Relaxed structures: amorphous B59N41 at 2.335 g/cm³

A learned potential made each cell by melting and quenching, and DFT then relaxed it at 0 K.

A cell of the glass, at a fixed density (B59N41), relaxed in r2SCAN+rVV10:
100
Lattice="9.5169 0 0 0 9.5169 0 0 0 9.5169" pbc="T T T"
N 3.131 2.775 0.067
N 0.845 3.933 0.067
B 4.384 3.445 0.229
N 1.102 6.371 0.297
N 3.626 6.424 0.344
B 7.241 3.315 0.415
B 5.864 4.291 0.368
B 7.226 1.348 0.451
B 5.725 2.352 0.512
N 9.11 8.4 0.717
B 4.903 9.515 0.744
B 1.144 5.045 0.944
N 5.88 1.021 1.124
B 0.467 7.348 1.179
N 8.498 1.311 1.283
B 9.246 0.122 1.462
B 4.309 7.042 1.555
N 4.884 8.381 1.659
N 7.888 3.586 1.788
B 5.327 4.775 1.801
B 8.885 2.543 1.981
N 1.456 4.898 2.311
N 0.871 0.143 2.372
B 6.997 4.553 2.371
B 4.318 5.825 2.609
N 0.924 7.251 2.569
N 0.678 2.574 2.671
B 1.418 1.363 2.801
B 1.679 3.594 2.888
B 5.688 8.854 2.877
B 1.428 8.501 2.968
N 7.297 5.717 3.15
B 1.36 6.011 3.194
N 2.804 1.42 3.303
B 4.84 4.495 3.314
N 6.975 8.241 3.255
B 3.166 2.795 3.445
B 6.439 6.883 3.522
B 3.459 0.209 3.655
N 4.513 3.185 3.861
N 2.57 8.607 3.865
N 4.89 9.505 3.976
B 8.057 5.752 4.339
B 8.012 8.272 4.269
B 4.405 5.852 4.356
B 5.618 2.595 4.549
N 5.379 6.933 4.508
N 8.646 7.028 4.735
B 1.47 5.553 4.864
B 5.582 0.93 4.953
N 8.451 9.485 4.973
B 2.529 8.293 5.248
N 7.988 4.606 5.294
B 5.073 8.242 5.257
B 6.879 3.405 5.413
B 3.207 5.286 5.372
B 0.257 0.049 5.531
B 9.508 4.187 5.454
B 0.411 6.938 5.494
B 7.448 0.822 5.592
B 9.319 2.531 5.758
N 0.694 1.361 5.921
N 1.132 8.304 5.864
N 3.738 8.145 6
N 7.857 2.21 6.148
B 6.039 9.431 6.237
B 0.751 5.448 6.365
B 4.986 1.436 6.452
N 6.077 4.193 6.46
B 7.139 5.092 6.498
N 3.507 4.571 6.606
B 2.234 4.169 6.949
B 1.492 1.506 7.101
B 0.491 3.975 7.101
B 4.822 3.922 7.215
B 8.921 6.691 7.16
N 7.527 6.207 7.298
B 3.857 7.614 7.324
N 4.56 2.312 7.391
N 1.723 2.915 7.526
B 1.224 8.429 7.46
B 7.722 2.283 7.724
N 5.016 6.906 7.839
B 6.516 7.1 7.85
N 9.378 7.861 7.842
B 6.797 9.454 7.801
N 1.725 0.342 7.88
N 2.547 7.791 8.163
N 7.326 1.111 8.418
B 9.295 3.916 8.539
N 8.009 3.383 8.644
N 7.043 8.237 8.567
B 2.854 9.315 8.562
N 4.889 4.514 8.693
B 4.167 1.883 8.831
B 4.544 5.946 8.837
B 8.495 8.227 8.921
B 1.914 3.185 9.049
N 4.002 0.38 9.157
B 2.37 6.838 9.312

A cell of the glass, at a fixed density (B59N41), relaxed in r2SCAN+rVV10:
100
Lattice="9.5169 0 0 0 9.5169 0 0 0 9.5169" pbc="T T T"
N 4.912 3.85 0.039
B 0.396 0.698 0.247
B 3.915 7.698 0.332
N 2.766 6.811 0.415
N 8.633 0.127 0.525
B 3.682 3.336 0.541
N 2.481 4.253 0.475
N 9.498 4.607 0.773
B 6.192 8.162 0.849
B 5.945 3.764 1.1
N 5.048 7.362 1.093
N 3.553 2.057 1.154
B 1.177 3.916 1.175
B 6.779 5.261 1.166
N 1.377 0.614 1.333
B 2.877 5.623 1.32
N 7.395 7.769 1.491
B 8.54 8.603 1.487
B 2.205 1.784 1.616
B 8.3 4.595 1.694
B 5.237 6.107 1.909
N 5.914 2.59 1.99
B 7.71 6.481 2.019
B 4.592 1.973 2.187
N 1.442 2.924 2.245
N 0.057 8.258 2.475
B 0.85 9.512 2.585
N 2.255 5.506 2.745
B 3.827 5.256 2.88
B 7.006 2.437 2.979
B 9.084 6.989 2.988
B 8.253 3.654 3.056
B 2.235 3.943 3.344
N 4.824 6.243 3.414
N 4.127 1.533 3.535
B 0.651 2.338 3.45
N 3.711 3.882 3.464
N 5.556 8.951 3.51
N 0.839 0.876 3.723
B 4.317 0.139 3.789
N 7.223 1.32 3.901
B 1.654 5.995 4.02
B 6.708 0.006 4.112
N 0.136 6.186 4.084
B 4.828 7.757 4.113
B 4.453 2.836 4.151
B 9.197 4.723 4.257
N 3.515 8.547 4.285
B 9.003 3.053 4.381
B 1.103 3.56 4.691
B 5.336 5.834 4.77
B 0.683 0.454 5.09
B 8.01 1.896 5.071
B 2.502 8.067 5.146
N 7.396 8.709 5.169
B 5.738 3.31 5.255
N 5.521 7.142 5.315
N 5.877 4.699 5.429
B 2.432 6.392 5.448
B 6.853 7.424 5.532
B 9.151 5.907 5.587
N 1.38 8.899 5.684
B 9.461 4.194 5.939
N 8.992 0.975 5.966
N 6.882 2.574 6.108
B 8.386 9.097 6.062
N 7.724 6.377 6.183
B 1.683 3.866 6.272
B 2.978 5.172 6.335
B 7.843 3.757 6.477
B 6.842 5.103 6.589
B 1.109 5.556 6.646
B 3.316 3.413 6.955
B 0.882 8.362 6.956
N 8.958 8.267 7.113
B 6.517 1.666 7.242
B 3.967 1.774 7.228
B 8.412 6.947 7.375
B 8.955 1.3 7.5
N 2.804 0.962 7.557
N 5.219 1.166 7.595
N 1.932 3.221 7.662
N 3.61 4.805 7.696
B 1.739 1.807 7.901
N 7.631 1.251 8.036
N 6.155 5.329 7.96
N 1.814 8.111 8.022
B 2.842 9.12 8.126
N 1.246 5.634 8.269
B 4.928 4.742 8.399
N 0.516 1.318 8.452
B 2.285 4.504 8.507
B 5.136 0.095 8.642
N 8.381 6.171 8.608
B 1.925 6.907 8.785
N 3.974 8.811 8.898
B 7.03 5.652 9.037
B 9.498 5.463 9.094
B 7.504 0.405 9.204
N 6.259 9.284 9.449

A cell of the glass, at a fixed density (B59N41), relaxed in r2SCAN+rVV10:
100
Lattice="9.5169 0 0 0 9.5169 0 0 0 9.5169" pbc="T T T"
N 4.937 6.942 0.305
N 5.035 1.001 0.623
B 9.148 1.162 0.744
B 4.159 2.257 0.667
N 7.889 3.638 0.725
N 8.992 5.794 0.763
B 7.808 5.055 1.043
B 0.473 9.214 1.048
B 6.173 6.906 1.109
N 6.657 8.412 1.144
B 5.236 9.231 1.253
B 2.521 4.971 1.38
N 7.862 1.293 1.455
B 7.264 2.648 1.541
B 0.692 5.306 1.525
B 4.053 7.176 1.462
N 6.598 5.625 1.61
B 7.831 9.327 1.748
N 3.35 2.349 1.837
B 2.366 3.421 2.064
N 3.244 6.194 2.077
N 4.328 8.465 2.074
N 6.168 3.223 2.347
B 5.838 4.66 2.428
B 9.161 8.481 2.415
B 1.069 9.398 2.558
N 1.241 3.032 2.87
B 0.245 4.093 2.879
B 0.654 6.114 2.938
B 3.679 1.789 3.109
N 9.105 7.114 3.058
B 3.765 8.706 3.364
B 0.974 1.771 3.549
B 2.861 6.446 3.452
B 8.871 0.068 3.725
B 5.843 2.728 3.664
N 3.483 0.55 3.839
N 8.666 3.979 3.838
B 4.86 5.03 3.789
B 1.91 0.341 3.876
N 9.128 1.502 3.915
N 1.664 5.823 4.027
B 8.246 2.605 4.103
N 4.411 2.581 4.171
B 8.32 7.249 4.211
N 3.39 7.596 4.186
N 6.88 2.306 4.496
B 3.819 3.961 4.496
N 8.478 8.626 4.819
B 7.399 6.143 4.982
B 4.137 1.363 5.147
B 8.605 4.792 5.114
B 1.614 4.897 5.121
N 1.573 8.959 5.096
B 5.654 5.424 5.16
B 2.513 7.881 5.324
N 2.71 3.96 5.404
B 6.628 1.283 5.451
B 0.333 8.443 5.518
N 5.353 0.701 5.565
N 0.375 4.721 5.84
B 7.091 4.999 5.973
B 6.108 6.663 6.154
B 7.602 8.787 6.192
N 3.191 1.622 6.275
B 2.459 2.841 6.316
N 6.202 8.084 6.261
N 7.639 0.794 6.352
B 5.153 9.041 6.353
N 2.552 7.055 6.565
N 0.222 7.586 6.662
B 0.376 3.933 7.034
N 3.937 8.935 7.145
B 3.025 0.547 7.215
N 1.398 2.947 7.301
B 7.508 4.21 7.32
B 1.314 6.916 7.274
B 8.508 7.904 7.269
B 5.191 5.526 7.355
B 3.56 7.538 7.465
B 7.168 1.061 7.616
B 6.129 3.462 7.84
N 8.765 3.996 7.918
N 4.876 4.16 7.891
N 6.31 2.11 8.164
N 1.948 0.662 8.285
B 1.13 1.926 8.27
B 4.592 6.676 8.486
N 6.906 0.084 8.641
N 1.056 6.365 8.584
N 8.226 7.498 8.628
B 4.012 3.77 9.021
B 5.989 1.093 9.097
N 0.067 2.097 9.25
B 8.764 3.273 9.16
B 9.223 6.593 9.178
B 7.307 8.426 9.224
B 1.41 9.417 9.298
N 3.023 4.75 9.41
B 1.838 5.455 9.355

A cell of the glass, at a fixed density (B59N41), relaxed in r2SCAN+rVV10:
100
Lattice="9.5169 0 0 0 9.5169 0 0 0 9.5169" pbc="T T T"
N 9.233 5.348 0.169
N 2.892 9.104 0.289
B 5.862 6.569 0.364
N 1.066 7.45 0.457
B 7.039 2.399 0.688
B 5.418 0.555 0.83
B 8.183 6.245 0.805
N 8.324 3.014 0.977
B 2.92 3.813 1.033
N 0.929 1.768 1.075
N 3.664 5.019 1.09
N 6.694 1.091 1.244
B 3.587 8.515 1.384
N 4.953 8.891 1.521
B 9.175 2.041 1.612
N 5.581 6.458 1.79
B 1.585 7.163 1.793
B 1.96 1.721 2.097
N 2.943 2.784 2.08
B 5.82 7.88 2.057
B 7.491 0.367 2.173
N 8.144 6.21 2.236
N 2.858 7.674 2.248
B 4.665 5.369 2.377
N 7.074 8.512 2.646
N 8.684 1.062 2.747
N 5.091 3.78 2.931
B 4.089 2.768 2.973
B 8.663 5.015 2.974
B 8.158 7.449 2.961
N 1.813 0.722 3.089
B 1.066 6.356 3.117
N 0.568 4.997 3.246
B 0.495 0.07 3.377
B 3.001 6.962 3.526
B 0.126 7.837 3.678
N 4.117 6.085 3.786
N 4.093 1.541 3.901
B 6.151 3.404 3.869
B 7.811 3.869 3.893
B 8.02 1.946 3.968
B 2.699 1.134 4.188
B 0.998 4.037 4.194
B 6.896 8.663 4.26
B 5.292 0.95 4.37
N 6.438 1.917 4.448
B 1.548 7.127 4.624
B 9.219 3.144 4.67
B 8.26 7.981 4.854
N 5.659 9.085 4.887
B 4.862 6.243 5.034
B 0.421 8.664 5.022
N 8.961 1.709 5.143
B 0.631 0.77 5.217
N 6.32 5.919 5.212
B 6.474 4.446 5.258
N 2.005 1.368 5.388
B 7.623 6.533 5.5
B 8.31 4.237 5.64
B 1.823 4.435 5.557
N 1.701 5.964 5.886
B 6.725 1.96 6.008
N 8.664 5.628 5.976
B 6.101 9.043 6.343
B 8.568 2.54 6.382
B 5.511 3.39 6.351
N 4.186 6.579 6.365
B 0.334 6.168 6.536
B 2.258 2.129 6.587
B 7.172 3.479 6.664
N 2.07 3.586 6.697
N 6.736 0.739 6.781
B 2.917 6.105 6.811
N 4.634 2.815 7.231
N 6.072 7.949 7.336
B 5.037 6.95 7.495
B 7.914 0.586 7.571
N 8.904 1.67 7.597
N 0.347 6.975 7.725
B 0.031 8.38 7.794
B 2.215 1.21 7.992
B 2.368 4.135 8.026
N 2.784 5.49 8.148
N 8.233 8.815 8.094
B 0.586 1.251 8.168
N 1.053 9.378 8.241
B 7.27 3.693 8.335
B 7.176 7.853 8.29
B 5.162 2.324 8.482
N 4.863 6.448 8.859
B 3.393 0.662 9.025
N 6.296 2.975 9.118
B 0.434 6.465 9.081
N 4.679 1.178 9.265
N 2.247 3.415 9.279
B 3.733 5.665 9.275
B 1.502 2.237 9.36
B 1.637 8.634 9.394
B 8.498 4.119 9.455
N 7.199 6.982 9.469

A cell of the glass, at a fixed density (B59N41), relaxed in r2SCAN+rVV10:
100
Lattice="9.5169 0 0 0 9.5169 0 0 0 9.5169" pbc="T T T"
B 9.061 4.957 0.059
B 7.033 3.511 0.219
B 1.18 3.208 0.258
B 8.606 0.003 0.387
N 3.65 8.742 0.708
N 7.287 0.553 0.824
N 2.411 3.775 0.829
B 5.333 6.133 0.816
B 4.124 0.521 0.915
B 1.078 0.901 0.911
N 0.561 7.536 1.053
N 0.701 2.32 1.46
N 9.316 5.147 1.508
B 0.43 8.913 1.569
N 6.848 3.698 1.655
B 5.931 4.78 1.787
N 4.432 6.726 1.841
B 3.59 7.861 1.818
B 2.018 3.025 1.945
B 0.026 6.557 1.899
B 6.428 0.426 2.019
N 5.024 0.9 2.018
B 9.253 2.644 2.712
B 1.726 9.314 2.684
B 7.545 3.179 2.806
B 9.242 4.471 2.788
N 2.766 8.304 2.893
N 5.373 4.957 3.104
B 4.498 6.085 3.109
B 4.6 1.493 3.28
N 2.279 3.065 3.332
N 6.913 9.465 3.271
B 0.091 9.001 3.358
B 9.223 6.702 3.524
B 8.165 0.478 3.642
N 1.263 0.455 3.923
B 0.018 1.316 3.942
B 3.493 2.672 3.948
B 0.938 3.188 3.879
N 9.126 5.318 3.986
N 6.896 3.333 4.161
B 5.773 4.254 4.232
B 3.112 7.839 4.208
N 3.866 6.564 4.288
N 9.255 7.894 4.264
N 5.133 0.907 4.543
B 6.074 9.291 4.473
N 0.611 3.525 5.221
B 1.955 0.238 5.257
B 8.367 1.243 5.254
B 7.328 2.587 5.346
B 9.344 4.679 5.277
N 2.902 8.652 5.357
N 4.921 4.532 5.539
B 3.996 5.86 5.531
B 4.574 1.617 5.59
B 3.864 3.295 5.621
B 6.239 8.044 5.641
B 8.702 8.005 5.687
N 7.38 7.121 5.755
B 0.35 2.219 5.971
N 8.211 9.443 6.044
N 1.564 1.275 6.145
B 7.33 5.812 6.193
B 6.186 4.574 6.303
N 8.65 5.07 6.573
N 3.362 6.496 6.645
B 3.617 8.055 6.568
N 6.853 3.271 6.695
N 5.272 7.917 6.676
N 0.062 7.448 6.831
B 2.982 3.499 7.014
B 4.215 2.153 7.065
B 2.282 1.772 7.306
B 9.403 6.117 7.34
B 7.895 0.16 7.42
N 9.406 2.687 7.356
B 8.305 3.725 7.478
B 6.063 2.252 7.573
N 3.389 8.847 7.814
N 6.8 0.966 7.858
B 2.885 5.976 7.876
B 5.522 7.237 7.877
B 3.455 0.729 7.969
N 2.916 4.535 8.034
B 0.192 8.149 8.07
B 1.006 2.736 8.199
N 8.764 9.162 8.505
N 0.208 5.871 8.71
B 2.128 1.333 9.033
N 8.046 4.065 8.953
N 5.555 6.665 9.041
N 2.509 6.859 8.974
B 3.204 8.123 9.006
N 5.995 2.59 9.146
B 4.499 2.7 9.062
B 6.685 1.221 9.22
B 1.02 7.072 9.219
B 3.367 3.949 9.276
N 3.676 1.427 9.384

A cell of the glass, at a fixed density (B59N41), relaxed in r2SCAN+rVV10:
100
Lattice="9.5169 0 0 0 9.5169 0 0 0 9.5169" pbc="T T T"
N 2.692 1.159 0.069
B 8.95 1.508 0.062
N 7.292 5.013 0.057
N 1.489 6.414 0.202
B 5.477 1.88 0.272
N 3.635 4.884 0.271
B 4.872 7.614 0.348
N 5.191 8.984 0.274
B 1.515 0.417 0.622
N 5.601 3.275 0.552
B 0.849 7.625 0.701
B 2.328 5.439 0.869
B 4.331 3.761 0.957
B 3.653 1.455 1.1
B 7.722 7.51 1.112
B 5.081 0.509 1.354
B 9.215 3.353 1.379
B 8.193 1.068 1.508
B 7.611 5.161 1.486
B 3.885 5.695 1.612
N 4.479 7.005 1.579
B 0.51 1.317 1.718
N 3.493 2.772 1.847
B 7.844 8.916 1.918
N 0.924 2.737 1.978
B 2.097 3.47 2.034
N 7.424 6.436 2.06
N 8.325 4.095 2.184
B 6.705 0.624 2.26
B 0.306 7.905 2.338
B 1.182 9.36 2.276
B 2.526 5.201 2.538
B 9.112 0.185 2.714
B 4.875 7.257 2.948
B 4.608 0.221 3.022
B 7.888 1.46 3.239
B 4.111 2.579 3.228
B 4.524 4.937 3.166
B 7.957 6.673 3.448
N 9.42 6.901 3.357
B 8.678 3.785 3.629
B 7.617 9.354 3.593
N 2.12 5.919 3.705
N 5.124 6.057 3.676
N 4.83 8.465 3.702
B 0.655 5.821 3.824
N 4.221 1.328 3.857
N 4.599 3.698 3.865
N 8.308 2.497 4.161
N 0.102 4.57 4.37
N 7.332 6.448 4.698
B 5.914 6.016 4.923
B 2.697 5.637 5.025
B 5.296 3.558 5.147
B 4.762 8.342 5.151
B 8.038 9.076 5.19
B 4.564 1.242 5.284
B 8.977 1.893 5.337
B 0.973 3.84 5.257
N 2.195 4.442 5.646
N 5.962 4.684 5.598
N 0.701 2.502 5.765
N 8.564 0.681 5.945
N 5.243 2.319 5.939
N 4.231 9.486 5.891
B 7.85 6.738 6.034
N 5.052 7.1 5.965
N 8.456 8.009 6.142
B 3.583 6.47 6.204
B 1.7 1.952 6.615
B 3.041 9.09 6.55
N 2.701 7.696 6.664
B 6.658 4.687 6.814
B 2.825 4.146 6.908
B 9.004 9.171 6.932
N 2.044 0.562 7.207
N 7.387 5.89 7.177
B 5.772 2.38 7.319
N 3.606 5.283 7.301
B 1.477 7.517 7.343
N 2.651 2.741 7.384
B 5.522 7.432 7.407
N 6.357 8.621 7.626
N 6.428 3.596 7.733
B 0.991 9.061 7.795
N 0.595 4.901 7.977
B 2.662 1.551 8.231
B 1.119 6.159 8.26
B 7.676 8.482 8.302
N 5.617 1.417 8.427
B 4.106 5.648 8.532
B 5.672 9.498 8.546
B 9.066 0.088 8.648
B 0.121 3.891 8.61
B 7.585 6.056 8.618
N 4.885 6.843 8.612
B 6.51 3.937 9.123
N 7.879 7.324 9.182
N 0.805 8.864 9.324
N 9.112 2.972 9.442
